Relaxed structures from a DFT study of CH3 adsorbed on N/Ti-terminated TiN(100)

They can include metastable forms and reference structures, such as a clean host or a free molecule. Learned potentials proposed many of the starting structures, and made any amorphous part.

A slab (CH3N48Ti48), relaxed in rev-vdW-DF2 with the first 48 atoms held:
100
Lattice="10.7848 0 0 -4.148 9.9552 0 0 0 22.5" pbc="T T F"
N 0.01 0 6
Ti 2.084 0.415 6
N 4.158 0.83 6
Ti 6.232 1.244 6
N 8.306 1.659 6
Ti -0.405 2.074 6
N 1.669 2.489 6
Ti 3.743 2.904 6
N 5.817 3.318 6
Ti 7.891 3.733 6
N -0.82 4.148 6
Ti 1.254 4.563 6
N 3.328 4.978 6
Ti 5.402 5.392 6
N 7.476 5.807 6
Ti -1.234 6.222 6
N 0.84 6.637 6
Ti 2.914 7.052 6
N 4.988 7.466 6
Ti 7.062 7.881 6
N -1.649 8.296 6
Ti 0.425 8.711 6
N 2.499 9.126 6
Ti 4.573 9.54 6
Ti 0.01 0 8.115
N 2.084 0.415 8.115
Ti 4.158 0.83 8.115
N 6.232 1.244 8.115
Ti 8.306 1.659 8.115
N -0.405 2.074 8.115
Ti 1.669 2.489 8.115
N 3.743 2.904 8.115
Ti 5.817 3.318 8.115
N 7.891 3.733 8.115
Ti -0.82 4.148 8.115
N 1.254 4.563 8.115
Ti 3.328 4.978 8.115
N 5.402 5.392 8.115
Ti 7.476 5.807 8.115
N -1.234 6.222 8.115
Ti 0.84 6.637 8.115
N 2.914 7.052 8.115
Ti 4.988 7.466 8.115
N 7.062 7.881 8.115
Ti -1.649 8.296 8.115
N 0.425 8.711 8.115
Ti 2.499 9.126 8.115
N 4.573 9.54 8.115
N 0.007 0.002 10.245
Ti 2.075 0.408 10.221
N 4.163 0.831 10.245
Ti 6.268 1.257 10.225
N 8.306 1.659 10.249
Ti -0.442 2.062 10.224
N 1.663 2.487 10.245
Ti 3.752 2.911 10.221
N 5.82 3.316 10.245
Ti 7.894 3.695 10.224
N -0.82 4.148 10.246
Ti 1.26 4.568 10.224
N 3.329 4.977 10.241
Ti 5.399 5.382 10.221
N 7.477 5.801 10.245
Ti -1.232 6.229 10.224
N 0.839 6.637 10.244
Ti 2.911 7.045 10.224
N 4.987 7.472 10.245
Ti 7.064 7.892 10.221
N -1.651 8.297 10.241
Ti 0.419 8.706 10.223
N 2.499 9.126 10.247
Ti 4.57 9.579 10.225
Ti 0.008 0.001 12.241
Ti 4.152 0.828 12.231
Ti 1.674 2.491 12.231
Ti 5.82 3.316 12.242
Ti -0.821 4.146 12.239
Ti 3.33 4.976 12.238
Ti 7.476 5.813 12.231
Ti 0.84 6.637 12.239
Ti 4.987 7.461 12.231
Ti -1.651 8.297 12.238
Ti 2.5 9.129 12.24
N 2.084 0.417 12.384
N 6.221 1.241 12.365
N -0.393 2.078 12.365
N 3.743 2.901 12.384
N 7.89 3.745 12.364
N 1.254 4.561 12.386
N 5.404 5.394 12.384
N -1.236 6.221 12.386
N 2.915 7.053 12.386
N 7.059 7.88 12.384
N 0.425 8.713 12.386
N 4.573 9.528 12.365
Ti 8.31 1.66 12.503
C 8.36 1.669 14.68
H 9.084 0.929 15.065
H 7.372 1.423 15.106
H 8.655 2.659 15.068

A slab (CH3N48Ti48), relaxed in rev-vdW-DF2 with the first 48 atoms held:
100
Lattice="10.7848 0 0 -4.148 9.9552 0 0 0 22.5" pbc="T T F"
N 0.01 0 6
Ti 2.084 0.415 6
N 4.158 0.83 6
Ti 6.232 1.244 6
N 8.306 1.659 6
Ti -0.405 2.074 6
N 1.669 2.489 6
Ti 3.743 2.904 6
N 5.817 3.318 6
Ti 7.891 3.733 6
N -0.82 4.148 6
Ti 1.254 4.563 6
N 3.328 4.978 6
Ti 5.402 5.392 6
N 7.476 5.807 6
Ti -1.234 6.222 6
N 0.84 6.637 6
Ti 2.914 7.052 6
N 4.988 7.466 6
Ti 7.062 7.881 6
N -1.649 8.296 6
Ti 0.425 8.711 6
N 2.499 9.126 6
Ti 4.573 9.54 6
Ti 0.01 0 8.115
N 2.084 0.415 8.115
Ti 4.158 0.83 8.115
N 6.232 1.244 8.115
Ti 8.306 1.659 8.115
N -0.405 2.074 8.115
Ti 1.669 2.489 8.115
N 3.743 2.904 8.115
Ti 5.817 3.318 8.115
N 7.891 3.733 8.115
Ti -0.82 4.148 8.115
N 1.254 4.563 8.115
Ti 3.328 4.978 8.115
N 5.402 5.392 8.115
Ti 7.476 5.807 8.115
N -1.234 6.222 8.115
Ti 0.84 6.637 8.115
N 2.914 7.052 8.115
Ti 4.988 7.466 8.115
N 7.062 7.881 8.115
Ti -1.649 8.296 8.115
N 0.425 8.711 8.115
Ti 2.499 9.126 8.115
N 4.573 9.54 8.115
Ti -0.405 2.074 10.145
N 0.009 0.008 10.239
Ti 2.071 0.424 10.221
N 4.16 0.828 10.242
Ti 6.246 1.247 10.228
N 8.314 1.662 10.237
N 1.661 2.486 10.239
Ti 3.73 2.899 10.226
N 5.815 3.319 10.244
Ti 7.903 3.725 10.225
N -0.819 4.139 10.237
Ti 1.247 4.554 10.236
N 3.329 4.978 10.24
Ti 5.404 5.391 10.213
N 7.475 5.809 10.244
Ti -1.231 6.208 10.228
N 0.841 6.637 10.24
Ti 2.914 7.051 10.21
N 4.987 7.466 10.24
Ti 7.061 7.895 10.226
N -1.647 8.294 10.242
Ti 0.424 8.711 10.212
N 2.499 9.124 10.24
Ti 4.578 9.551 10.236
Ti 4.172 0.82 12.235
Ti 8.238 1.638 12.237
Ti 1.738 2.502 12.238
Ti 5.805 3.327 12.236
Ti -0.826 4.22 12.236
Ti 3.329 4.988 12.232
Ti 7.463 5.815 12.236
Ti 0.849 6.642 12.232
Ti 4.978 7.462 12.232
Ti -1.635 8.287 12.235
Ti 2.498 9.115 12.232
Ti 6.662 9.885 12.237
N 2.082 0.416 12.397
N 6.228 1.242 12.398
N 3.743 2.904 12.393
N 7.895 3.731 12.387
N 1.254 4.557 12.406
N 5.401 5.394 12.384
N -1.234 6.226 12.397
N 2.914 7.051 12.38
N 7.062 7.881 12.393
N 0.428 8.709 12.383
N 4.578 9.543 12.405
N -0.411 2.077 12.743
C -0.654 2.218 14.194
H 9.138 1.82 14.524
H -0.638 3.279 14.549
H 0.099 1.684 14.812
